Relaxed surfaces of NaN11Ti6Mo2Sc2 (R-3m)

Miller indices refer to the conventional cell with roughly a = 3.0 Å, c = 83.6 Å. A slab's termination, or an adsorbate's site, needn't be the most stable one. Unless it was free, the lattice is the bulk crystal's, which may come from another functional.

A (0001) slab (4 Mo, 22 N, 2 Na, 4 Sc and 12 Ti atoms), relaxed in r2SCAN with the first 34 atoms held:
44
Lattice="3.0323 0 0 0 5.252 0 0 0 42.9828" pbc="T T F"
N 0 0 11.458
N 1.516 2.626 11.458
Mo 0 1.751 12.754
Mo 1.516 4.377 12.754
N 1.516 0.875 14.07
N 0 3.501 14.07
Ti 0 0 15.181
Ti 1.516 2.626 15.181
N 0 1.751 16.403
N 1.516 4.377 16.403
Sc 1.516 0.875 17.753
Sc 0 3.501 17.753
N 0 0 19.079
N 1.516 2.626 19.079
Ti 0 1.751 20.295
Ti 1.516 4.377 20.295
N 1.516 0.875 21.491
N 0 3.501 21.491
Ti 0 0 22.688
Ti 1.516 2.626 22.688
N 0 1.751 23.904
N 1.516 4.377 23.904
Sc 1.516 0.875 25.229
Sc 0 3.501 25.229
N 0 0 26.58
N 1.516 2.626 26.58
Ti 0 1.751 27.802
Ti 1.516 4.377 27.802
N 1.516 0.875 28.913
N 0 3.501 28.913
Mo 0 0 30.228
Mo 1.516 2.626 30.228
N 0 1.751 31.525
N 1.516 4.377 31.525
Na 0 0.044 7.569
N 0 1.731 9.233
N 1.516 4.392 9.179
Ti 0 3.474 10.038
Ti 1.516 0.888 10.158
Ti 1.516 0.863 32.825
Ti 0 3.528 32.945
N 0 0.02 33.75
N 1.516 2.611 33.804
Na 0 1.706 35.413

A (0001) slab (4 Mo, 22 N, 2 Na, 4 Sc and 12 Ti atoms), relaxed in r2SCAN with the first 23 atoms held:
44
Lattice="3.0323 0 0 0 5.252 0 0 0 42.9828" pbc="T T F"
Na 0 0.044 6.319
N 1.516 4.392 7.929
N 0 1.731 7.983
Ti 0 3.474 8.788
Ti 1.516 0.888 8.908
N 0 0 10.208
N 1.516 2.626 10.208
Mo 0 1.751 11.504
Mo 1.516 4.377 11.504
N 1.516 0.875 12.82
N 0 3.501 12.82
Ti 0 0 13.931
Ti 1.516 2.626 13.931
N 0 1.751 15.153
N 1.516 4.377 15.153
Sc 1.516 0.875 16.503
Sc 0 3.501 16.503
N 0 0 17.829
N 1.516 2.626 17.829
Ti 0 1.751 19.045
Ti 1.516 4.377 19.045
N 1.516 0.875 20.241
N 0 3.501 20.241
Ti 1.516 2.626 21.438
Ti 0 5.249 21.437
N 0 1.75 22.65
N 1.516 4.376 22.651
Sc 1.516 0.88 23.979
Sc 0 3.499 23.983
N 0 0.004 25.339
N 1.516 2.617 25.336
Ti 0 1.717 26.532
Ti 1.516 4.364 26.505
N 0 3.504 27.66
N 1.516 0.895 27.791
Mo 1.516 2.878 29.037
Mo 0 5.11 29.051
N 0 1.799 30.209
N 1.516 4.435 30.425
Ti 1.516 1.034 31.607
Ti 0 3.705 31.779
N 0 0.164 32.556
N 1.516 2.705 32.61
Na 0 1.81 34.222

A (0001) slab with O added as an adsorbate (8 Mo, 44 N, 4 Na, 1 O, 8 Sc and 24 Ti atoms), relaxed in r2SCAN with the first 46 atoms held:
89
Lattice="3.0323 5.252 0 -3.0323 5.252 0 0 0 42.9828" pbc="T T F"
Na 0 0.044 6.319
Na 0 5.296 6.319
N -1.516 4.392 7.929
N 1.516 4.392 7.929
N 0 1.731 7.983
N 0 6.983 7.983
Ti 0 3.474 8.788
Ti 0 8.726 8.788
Ti -1.516 6.14 8.908
Ti 1.516 6.14 8.908
N 0 0 10.208
N -1.516 2.626 10.208
N 1.516 2.626 10.208
N 0 5.252 10.208
Mo 0 1.751 11.504
Mo -1.516 4.377 11.504
Mo 1.516 4.377 11.504
Mo 0 7.003 11.504
N 0 3.501 12.82
N -1.516 6.127 12.82
N 1.516 6.127 12.82
N 0 8.753 12.82
Ti 0 0 13.931
Ti -1.516 2.626 13.931
Ti 1.516 2.626 13.931
Ti 0 5.252 13.931
N 0 1.751 15.153
N -1.516 4.377 15.153
N 1.516 4.377 15.153
N 0 7.003 15.153
Sc 0 3.501 16.503
Sc -1.516 6.127 16.503
Sc 1.516 6.127 16.503
Sc 0 8.753 16.503
N 0 0 17.829
N -1.516 2.626 17.829
N 1.516 2.626 17.829
N 0 5.252 17.829
Ti 0 1.751 19.045
Ti -1.516 4.377 19.045
Ti 1.516 4.377 19.045
Ti 0 7.003 19.045
N 0 3.501 20.241
N -1.516 6.127 20.241
N 1.516 6.127 20.241
N 0 8.753 20.241
Ti 0 0 21.436
Ti -1.515 2.627 21.435
Ti 1.516 2.627 21.436
Ti 0 5.251 21.436
N 0 1.751 22.648
N -1.515 4.376 22.649
N 1.516 4.376 22.648
N 0 7.003 22.647
Sc -0.001 3.499 23.978
Sc -1.514 6.13 23.977
Sc 1.515 6.132 23.975
Sc 0.002 8.752 23.975
N 0 0.003 25.339
N 0.002 5.261 25.338
N -1.514 7.865 25.335
N 1.515 7.876 25.341
Ti 0.003 1.724 26.512
Ti -1.52 4.389 26.506
Ti 1.521 4.38 26.473
Ti -0.001 7 26.535
N 0.02 3.527 27.648
N -0.026 8.714 27.714
N -1.532 6.11 27.836
N 1.532 6.167 27.772
Mo 0.119 5.146 29.045
Mo 2.899 5.08 29.05
Mo 1.412 2.827 29.084
Mo -1.44 2.918 29.064
N -0.044 1.768 30.234
N 0.006 7.102 30.177
N -1.524 4.49 30.374
N 1.534 4.377 30.485
Ti -1.493 6.278 31.483
Ti 1.453 6.346 31.506
Ti -0.009 3.716 31.771
Ti -0.057 8.942 32.092
N -0.028 5.415 32.522
N -0.023 0.31 32.575
N -1.526 2.693 32.607
N 1.463 2.678 32.639
O -0.023 10.083 33.785
Na -0.042 6.884 34.241
Na -0.039 1.883 34.253

A (0001) slab with O added as an adsorbate (8 Mo, 44 N, 4 Na, 1 O, 8 Sc and 24 Ti atoms), relaxed in r2SCAN with the first 46 atoms held:
89
Lattice="3.0323 5.252 0 -3.0323 5.252 0 0 0 42.9828" pbc="T T F"
Na 0 0.044 6.319
Na 0 5.296 6.319
N -1.516 4.392 7.929
N 1.516 4.392 7.929
N 0 1.731 7.983
N 0 6.983 7.983
Ti 0 3.474 8.788
Ti 0 8.726 8.788
Ti -1.516 6.14 8.908
Ti 1.516 6.14 8.908
N 0 0 10.208
N -1.516 2.626 10.208
N 1.516 2.626 10.208
N 0 5.252 10.208
Mo 0 1.751 11.504
Mo -1.516 4.377 11.504
Mo 1.516 4.377 11.504
Mo 0 7.003 11.504
N 0 3.501 12.82
N -1.516 6.127 12.82
N 1.516 6.127 12.82
N 0 8.753 12.82
Ti 0 0 13.931
Ti -1.516 2.626 13.931
Ti 1.516 2.626 13.931
Ti 0 5.252 13.931
N 0 1.751 15.153
N -1.516 4.377 15.153
N 1.516 4.377 15.153
N 0 7.003 15.153
Sc 0 3.501 16.503
Sc -1.516 6.127 16.503
Sc 1.516 6.127 16.503
Sc 0 8.753 16.503
N 0 0 17.829
N -1.516 2.626 17.829
N 1.516 2.626 17.829
N 0 5.252 17.829
Ti 0 1.751 19.045
Ti -1.516 4.377 19.045
Ti 1.516 4.377 19.045
Ti 0 7.003 19.045
N 0 3.501 20.241
N -1.516 6.127 20.241
N 1.516 6.127 20.241
N 0 8.753 20.241
Ti -1.516 2.627 21.437
Ti 1.516 2.627 21.436
Ti 0 5.25 21.437
Ti 0 10.503 21.437
N 0 1.749 22.649
N -1.516 4.375 22.649
N 1.516 4.375 22.649
N 0 7.002 22.649
Sc 0.002 3.498 23.979
Sc -1.516 6.131 23.969
Sc 1.516 6.127 23.975
Sc -0.002 8.75 23.979
N 0.001 0.004 25.342
N -0.001 5.256 25.342
N -1.516 7.872 25.341
N 1.516 7.862 25.33
Ti -0.006 1.727 26.511
Ti -1.516 4.369 26.483
Ti 1.516 4.367 26.539
Ti 0.006 6.979 26.511
N -0.028 3.497 27.662
N 0.028 8.749 27.662
N 1.516 6.113 27.837
N -1.516 6.165 27.779
Mo -1.516 2.82 29.048
Mo 1.516 2.912 29.034
Mo -2.911 5.108 29.048
Mo -0.121 5.108 29.048
N 0.027 1.801 30.213
N -0.027 7.053 30.213
N 1.516 4.483 30.371
N -1.516 4.348 30.468
Ti 1.516 6.213 31.521
Ti -1.516 6.291 31.569
Ti 0.022 3.697 31.799
Ti -0.022 8.949 31.799
N -0.012 0.156 32.524
N 0.012 5.408 32.524
N 1.516 2.678 32.608
N -1.516 2.723 32.696
O -1.516 2.941 34.104
Na 0.096 1.563 34.266
Na -0.096 6.815 34.266

A (0001) slab (8 Mo, 44 N, 4 Na, 8 Sc and 24 Ti atoms), relaxed in r2SCAN with the first 46 atoms held:
88
Lattice="3.0323 5.252 0 -3.0323 5.252 0 0 0 42.9828" pbc="T T F"
Na 0 0.044 6.319
Na 0 5.296 6.319
N -1.516 4.392 7.929
N 1.516 4.392 7.929
N 0 1.731 7.983
N 0 6.983 7.983
Ti 0 3.474 8.788
Ti 0 8.726 8.788
Ti -1.516 6.14 8.908
Ti 1.516 6.14 8.908
N 0 0 10.208
N -1.516 2.626 10.208
N 1.516 2.626 10.208
N 0 5.252 10.208
Mo 0 1.751 11.504
Mo -1.516 4.377 11.504
Mo 1.516 4.377 11.504
Mo 0 7.003 11.504
N 0 3.501 12.82
N -1.516 6.127 12.82
N 1.516 6.127 12.82
N 0 8.753 12.82
Ti 0 0 13.931
Ti -1.516 2.626 13.931
Ti 1.516 2.626 13.931
Ti 0 5.252 13.931
N 0 1.751 15.153
N -1.516 4.377 15.153
N 1.516 4.377 15.153
N 0 7.003 15.153
Sc 0 3.501 16.503
Sc -1.516 6.127 16.503
Sc 1.516 6.127 16.503
Sc 0 8.753 16.503
N 0 0 17.829
N -1.516 2.626 17.829
N 1.516 2.626 17.829
N 0 5.252 17.829
Ti 0 1.751 19.045
Ti -1.516 4.377 19.045
Ti 1.516 4.377 19.045
Ti 0 7.003 19.045
N 0 3.501 20.241
N -1.516 6.127 20.241
N 1.516 6.127 20.241
N 0 8.753 20.241
Ti -1.515 2.627 21.436
Ti 1.516 2.627 21.437
Ti 0 5.25 21.437
Ti 3.032 5.252 21.437
N 0 1.751 22.648
N -1.515 4.377 22.648
N 1.515 4.377 22.648
N 0 7.004 22.647
Sc -0.002 3.499 23.979
Sc -1.514 6.131 23.975
Sc 1.513 6.133 23.974
Sc 0.002 8.752 23.977
N -0.001 0.003 25.343
N 0.001 5.265 25.339
N -1.515 7.866 25.335
N 1.514 7.878 25.339
Ti 0.002 1.722 26.508
Ti -1.517 4.39 26.506
Ti 1.516 4.382 26.477
Ti -0.002 7.008 26.531
N 0.019 3.533 27.635
N -0.023 8.712 27.718
N -1.536 6.115 27.839
N 1.531 6.167 27.777
Mo 0.123 5.144 29.042
Mo 1.391 2.82 29.071
Mo -1.419 2.909 29.058
Mo 2.906 5.082 29.053
N 0.014 7.094 30.195
N -0.044 1.774 30.252
N -1.505 4.487 30.378
N 1.481 4.386 30.471
Ti -1.543 6.208 31.597
Ti 1.502 6.267 31.619
Ti -0.004 3.67 31.815
Ti -0.041 8.891 31.785
N -0.015 0.129 32.553
N -1.537 2.689 32.616
N 1.498 2.685 32.631
N -0.023 5.401 32.57
Na -0.015 1.754 34.239
Na -0.023 7.047 34.243
